Relaxed surfaces of ScMnYS4 (Imma)

Miller indices refer to the conventional cell with roughly a = 7.7 Å, b = 7.7 Å, c = 10.9 Å. A slab's termination, or an adsorbate's site, needn't be the most stable one. Unless it was free, the lattice is the bulk crystal's, which may come from another functional.

A (110) slab (8 Mn, 32 S, 8 Sc and 8 Y atoms), relaxed in r2SCAN:
56
Lattice="10.8508 0 0 0 10.8468 0 0 0 26.1447" pbc="T T F"
S 7.924 5.144 8.827
S 2.548 10.781 8.836
S 5.259 2.618 8.979
S 2.854 5.233 8.965
S 0.043 8.084 8.989
S 8.357 10.721 9.023
S 10.805 2.369 9.096
Y 7.992 2.517 9.11
Mn 2.341 2.855 9.12
Y 2.688 8.06 9.087
S 5.33 7.712 9.192
Sc 5.464 5.206 9.311
Sc 10.849 10.58 9.293
Mn 9.418 6.527 10.151
Mn 4.184 0.919 10.337
S 2.575 2.486 11.625
Y 8.108 10.506 11.65
S 8.198 2.399 11.729
Sc 10.782 2.519 11.687
Y 2.59 5.244 11.72
Sc 5.402 7.849 11.694
S 7.989 7.818 11.74
S 2.797 7.929 11.706
S 10.757 5.078 11.772
S 5.338 5.252 11.789
S 10.819 10.74 11.777
S 5.418 10.432 11.873
Mn 6.732 3.757 13.066
Mn 1.307 9.21 13.081
S 10.843 2.535 14.273
S 5.394 2.227 14.37
S 8.223 5.038 14.441
S 2.564 5.149 14.406
Y 8.016 7.723 14.426
S 10.764 7.716 14.357
S 5.331 7.889 14.375
S 2.772 10.568 14.417
Y 2.683 2.461 14.496
Sc 10.828 5.118 14.453
Sc 5.357 10.448 14.459
S 8 10.481 14.522
Mn 9.609 1.201 15.809
Mn 3.992 6.44 15.996
Sc 0.038 7.761 16.836
Sc 5.423 2.387 16.853
S 10.755 5.256 16.955
Mn 7.766 10.112 17.026
Y 2.567 10.45 17.036
S 2.932 2.246 17.124
Y 8.113 4.907 17.059
S 5.38 10.598 17.051
S 5.468 4.883 17.158
S 8.279 7.734 17.182
S 10.685 10.349 17.168
S 7.974 2.186 17.31
S 2.499 7.823 17.319

A (110) slab (8 Mn, 32 S, 8 Sc and 8 Y atoms), relaxed in r2SCAN with the first 28 atoms held:
56
Lattice="10.8508 0 0 0 10.8468 0 0 0 24.8862" pbc="T T F"
Mn 9.516 1.221 10.361
Mn 4.091 6.644 10.361
S 0.007 5.361 11.62
S 5.433 10.784 11.62
S 2.833 2.543 11.709
Sc 5.425 2.55 11.717
S 8.018 2.557 11.724
Y 8.138 5.262 11.717
Sc 0 7.973 11.717
S 2.593 7.981 11.724
S 8.258 7.966 11.709
Y 2.713 10.685 11.717
S 5.418 5.163 11.814
S 10.843 10.586 11.814
Mn 1.335 3.879 13.072
Mn 6.76 9.302 13.072
S 5.418 2.595 14.331
S 10.843 8.018 14.331
Y 8.138 2.496 14.428
S 2.833 5.215 14.435
Sc 5.425 5.208 14.428
S 8.018 5.201 14.421
Y 2.713 7.919 14.428
Sc 0 10.631 14.428
S 2.593 10.624 14.421
S 8.258 10.638 14.435
S 0.007 2.397 14.525
S 5.433 7.82 14.525
S 7.962 0.031 8.821
S 2.536 5.454 8.821
S 10.743 2.774 8.892
S 8.278 5.372 8.901
S 5.318 8.198 8.892
S 2.853 10.795 8.901
S 5.336 2.475 9.005
S 10.761 7.899 9.005
Mn 7.649 3.044 9.149
Mn 2.224 8.467 9.149
Y 2.593 2.744 9.15
Sc 0.023 5.302 9.205
Y 8.019 8.167 9.15
Sc 5.449 10.726 9.205
Mn 4.014 1.086 16.096
Mn 9.439 6.509 16.096
S 5.4 5.298 16.89
S 10.826 10.722 16.89
Sc 0.03 2.445 16.995
Sc 5.456 7.869 16.995
S 8.337 2.37 17.054
Y 2.717 5.111 17.092
S 2.912 7.794 17.054
Y 8.143 10.535 17.092
S 0.05 4.989 17.176
S 5.475 10.413 17.176
S 2.553 2.457 17.355
S 7.978 7.88 17.355

A (001) slab (8 Mn, 32 S, 8 Sc and 8 Y atoms), relaxed in r2SCAN with the first 26 atoms held:
56
Lattice="7.7457 0 0 0 15.1864 0 0 0 26.1508" pbc="T T F"
Sc 0 0 11.741
S 1.798 1.898 11.733
S 5.948 1.898 11.733
Sc 0 3.797 11.741
S 1.798 5.695 11.748
S 5.948 5.695 11.748
Sc 0 7.593 11.741
S 1.798 9.492 11.733
S 5.948 9.492 11.733
Sc 0 11.39 11.741
S 1.798 13.288 11.748
S 5.948 13.288 11.748
Mn 3.873 5.695 13.075
Mn 3.873 13.288 13.075
S 0 0.01 14.333
S 0 3.786 14.333
S 0 7.603 14.333
S 0 11.38 14.333
Y 1.936 1.898 14.453
Y 5.809 1.898 14.453
Y 1.936 9.492 14.453
Y 5.809 9.492 14.453
S 3.873 0.01 14.573
S 3.873 3.786 14.573
S 3.873 7.603 14.573
S 3.873 11.38 14.573
S 3.867 7.719 8.766
S 3.867 11.267 8.774
S 3.872 3.902 8.867
S 3.871 15.081 8.864
Y 1.979 5.697 9.147
Y 5.763 5.7 9.148
S 7.744 7.719 9.091
S 7.742 11.273 9.095
Y 1.981 13.284 9.146
Y 5.76 13.283 9.145
S 7.743 3.989 9.157
S 7.743 14.996 9.17
Mn 2.107 9.487 9.337
Mn 5.612 9.487 9.342
Mn 3.876 1.9 10.246
Mn 7.45 13.171 15.94
Mn 0.018 5.708 15.994
Sc 3.903 4.011 17.03
Sc 3.877 7.559 17.033
Sc 3.989 11.18 17.043
Sc 3.776 15.088 17.026
S 5.645 9.437 17.141
Mn 0.196 0.594 17.166
S 5.706 1.692 17.199
S 2.195 1.98 17.204
S 2.193 9.503 17.16
S 2.136 5.706 17.268
S 5.664 5.706 17.277
S 5.425 13.248 17.36
S 1.544 13.787 17.366

A (211) slab (16 Mn, 64 S, 16 Sc and 16 Y atoms), relaxed in r2SCAN with the first 44 atoms held:
112
Lattice="13.2437 0 0 4.5366 14.6564 0 0 0 28.5306" pbc="T T F"
S 5.619 4.195 12.421
S 7.887 11.524 12.421
S 4.399 0.396 12.5
S 6.667 7.724 12.5
S 11.217 0.513 12.573
S 13.485 7.841 12.573
S 12.241 4.049 12.656
S 14.509 11.377 12.656
Mn 8.895 1.111 12.945
Mn 11.164 8.439 12.945
Sc 13.335 1.782 13.363
Y 7.848 5.446 13.363
Y 14.469 5.446 13.363
Sc 15.604 9.11 13.363
Y 10.116 12.774 13.363
Y 16.738 12.774 13.363
Mn 4.531 2.453 13.78
Mn 6.8 9.781 13.78
S 3.454 6.843 14.069
S 5.723 14.171 14.069
S 2.21 3.051 14.153
S 9.028 3.168 14.226
S 4.478 10.379 14.153
S 11.297 10.496 14.226
S 10.076 6.697 14.305
S 12.344 14.025 14.305
Sc 11.158 4.423 15.007
Sc 13.427 11.751 15.007
S 12.241 2.149 15.709
S 14.509 9.477 15.709
S 13.289 5.678 15.788
S 15.557 13.006 15.788
S 5.619 2.002 15.944
S 6.863 5.794 15.861
S 7.887 9.33 15.944
S 9.132 13.122 15.861
Mn 4.542 6.393 16.233
Mn 6.81 13.721 16.233
Y 1.226 3.399 16.651
Y 7.848 3.399 16.651
Sc 8.982 7.063 16.651
Y 3.494 10.727 16.651
Y 10.116 10.727 16.651
Sc 11.25 14.392 16.651
S 7.034 0.27 7.634
S 9.302 7.598 7.634
Sc 8.931 0.767 8.885
Sc 11.2 8.096 8.885
S 10.949 2.282 8.994
S 13.218 9.61 8.994
S 4.641 2.57 9.145
S 6.91 9.898 9.145
S 5.613 6.012 9.432
S 12.382 6.009 9.355
S 7.882 13.34 9.432
S 14.65 13.337 9.355
Y 5.582 0.126 9.767
Y 7.85 7.454 9.767
Y 12.122 0.204 10.078
Y 14.39 7.533 10.078
Sc 6.536 3.817 10.166
Sc 8.805 11.145 10.166
Mn 11.062 4.269 10.37
Mn 13.331 11.597 10.37
Mn 2.868 2.982 10.515
Mn 5.137 10.31 10.515
S 8.77 5.011 10.829
S 11.038 12.34 10.829
S 7.683 1.53 10.931
S 2.408 5.269 10.946
S 9.952 8.858 10.931
S 4.676 12.597 10.946
S 1.143 1.41 11.03
S 3.412 8.739 11.03
Sc 4.591 6.497 11.635
Sc 6.859 13.825 11.635
Mn 11.246 0.367 17.082
Mn 13.514 7.695 17.082
S 10.064 4.804 17.367
S 12.332 12.132 17.367
S 8.88 1.019 17.533
S 3.543 4.61 17.516
S 11.149 8.347 17.533
S 5.812 11.938 17.516
S 2.446 1.063 17.577
S 4.715 8.391 17.577
Sc 4.544 2.349 18.378
Sc 6.813 9.677 18.378
S 5.769 0.152 19.128
Mn 11.09 3.528 19.146
S 6.678 3.675 19.131
S 8.038 7.481 19.128
Mn 13.359 10.856 19.146
S 8.947 11.003 19.131
S 13.483 3.764 19.214
S 14.581 7.262 19.173
S 15.751 11.092 19.214
S 16.849 14.59 19.173
Mn 6.173 6.015 19.502
Mn 8.441 13.343 19.502
Sc 2.492 5.067 19.724
Sc 4.76 12.395 19.724
Y 1.232 1.316 19.918
Y 8.036 1.591 19.926
Y 3.5 8.644 19.918
Y 10.304 8.919 19.926
S 3.359 2.824 20.538
S 5.627 10.152 20.538
S 4.338 6.318 20.914
S 6.607 13.647 20.914
S 10.023 2.698 20.985
S 12.291 10.026 20.985

A (121) slab (16 Mn, 64 S, 16 Sc and 16 Y atoms), relaxed in r2SCAN with the first 38 atoms held:
112
Lattice="13.3317 0 0 -4.3312 14.7185 0 0 0 28.3139" pbc="T T F"
Mn 3.336 6.933 12.176
Mn 1.171 14.292 12.176
S 2.11 2.622 12.544
S -0.055 9.981 12.544
S 8.776 2.632 12.562
S 1.051 6.146 12.649
S 7.704 6.154 12.645
S 6.611 9.991 12.562
S -1.115 13.506 12.649
S 5.539 13.513 12.645
Y 9.999 4.897 13.402
Y 7.833 12.256 13.402
S -1.038 3.64 14.159
S 5.615 3.647 14.155
S 11.221 7.161 14.242
S -3.204 10.999 14.159
S 3.45 11.006 14.155
S 9.056 14.52 14.242
S 4.556 7.172 14.26
S 2.39 14.531 14.26
Mn 3.329 2.861 14.628
Mn 1.164 10.22 14.628
Y 7.749 2.196 15.028
Sc 0 5.876 15.028
Sc 6.666 5.876 15.028
Y 5.583 9.556 15.028
Sc -2.166 13.235 15.028
Sc 4.5 13.235 15.028
Mn 12.168 1.532 15.428
Mn 10.002 8.891 15.428
S 2.11 4.591 15.814
S 8.776 4.58 15.797
S 6.611 11.939 15.797
S -0.055 11.95 15.814
S 9.882 0.746 15.902
S 3.204 0.753 15.897
S 1.038 8.112 15.897
S 7.716 8.105 15.902
S 11.388 3.075 7.486
S 9.222 10.434 7.486
S 3.585 7.155 7.713
S 1.419 14.514 7.713
S 4.768 3.352 7.84
S 2.602 10.711 7.84
Sc -0.151 2.308 8.726
Y 5.66 5.735 8.651
Mn 1.574 6.608 8.737
Sc -2.316 9.667 8.726
Y 3.495 13.095 8.651
Mn -0.592 13.967 8.737
Sc 6.607 1.938 8.784
Sc 4.441 9.297 8.784
S 1.942 0.779 9.149
S -0.223 8.139 9.149
S 8.895 0.824 9.175
S 6.73 8.183 9.175
Mn 10.126 3.499 9.395
S 7.768 4.181 9.449
S 1.063 4.356 9.434
Mn 7.96 10.858 9.395
S 5.602 11.54 9.449
S -1.103 11.715 9.434
Y 3.329 2.999 10.069
Y 1.164 10.359 10.069
S 12.188 1.73 10.926
S 10.023 9.089 10.926
S 5.528 1.691 11.012
S 4.571 5.239 10.992
S 11.223 5.172 10.985
S 3.362 9.05 11.012
S 9.057 12.531 10.985
S 2.406 12.598 10.992
Mn 9.859 0.819 11.352
Mn 7.693 8.178 11.352
Y 1.051 0.226 11.767
Sc 6.679 3.942 11.836
Y -1.114 7.586 11.767
Sc 4.514 11.301 11.836
Sc -0.003 3.959 11.895
Sc -2.168 11.318 11.895
Y 3.268 6.901 16.769
Y 1.103 14.26 16.769
S -1.06 5.51 17.383
S 5.625 5.648 17.364
S -3.226 12.869 17.383
S 3.46 13.007 17.364
S 0.037 1.742 17.486
S -2.128 9.101 17.486
S 6.811 1.76 17.551
S 4.645 9.12 17.551
Mn 5.158 3.412 18.049
Mn 9.994 4.69 17.994
Mn 2.993 10.771 18.049
Mn 7.829 12.049 17.994
Sc 9.004 0.491 18.198
Y 1.177 4.124 18.232
Sc 6.838 7.851 18.198
Y -0.989 11.483 18.232
Sc 2.168 0.433 18.507
Sc 0.002 7.792 18.507
S 3.25 2.714 19.074
S 8.541 6.273 19.15
S 2.071 6.439 19.053
S 1.084 10.073 19.074
S 6.375 13.633 19.15
S -0.095 13.798 19.053
S 10.006 2.551 19.189
S 7.84 9.91 19.189
Y 12.126 0.984 19.682
Y 9.961 8.344 19.682
S 1.036 0.376 20.636
S -1.129 7.736 20.636

A (001) slab (8 Mn, 32 S, 8 Sc and 8 Y atoms), relaxed in r2SCAN:
56
Lattice="7.5932 0 0 0 15.4915 0 0 0 26.1656" pbc="T T F"
S 5.695 9.911 7.483
S 5.695 13.326 7.483
S 1.898 9.927 7.715
S 1.898 13.31 7.715
Sc 3.805 11.619 7.853
Sc 7.585 11.619 7.853
Mn 5.695 8.685 9.427
Mn 5.695 14.553 9.427
S 0.045 3.873 10.198
S 3.751 3.873 10.198
Y 1.898 9.654 10.34
Y 1.898 13.584 10.34
S 3.826 11.619 10.384
S 7.564 11.619 10.384
S 0.023 0.037 10.478
S 3.774 0.037 10.478
Y 1.898 2.035 10.456
Y 1.898 5.711 10.456
S 0.023 7.709 10.478
S 3.774 7.709 10.478
Mn 5.695 3.873 11.636
Mn 5.695 11.619 11.891
Sc 0 0 13.083
Sc 3.797 0 13.083
S 1.898 1.775 13.093
S 5.695 1.795 13.072
S 1.898 5.971 13.093
S 5.695 5.951 13.072
Sc 0 7.746 13.083
Sc 3.797 7.746 13.083
S 1.898 9.54 13.095
S 5.695 9.52 13.073
S 1.898 13.697 13.095
S 5.695 13.717 13.073
Mn 1.898 3.873 14.276
Mn 1.898 11.619 14.531
S 3.819 7.783 15.689
S 7.57 7.783 15.689
Y 5.695 9.781 15.711
Y 5.695 13.457 15.711
S 3.819 15.454 15.689
S 7.57 15.454 15.689
Y 5.695 1.908 15.826
S 0.029 3.873 15.783
S 3.767 3.873 15.783
Y 5.695 5.838 15.826
S 3.842 11.619 15.969
S 7.548 11.619 15.969
Mn 1.898 0.937 16.742
Mn 1.898 6.809 16.742
Sc 0.008 3.873 18.314
Sc 3.788 3.873 18.314
S 5.695 2.181 18.451
S 5.695 5.565 18.451
S 1.898 2.165 18.684
S 1.898 5.58 18.684
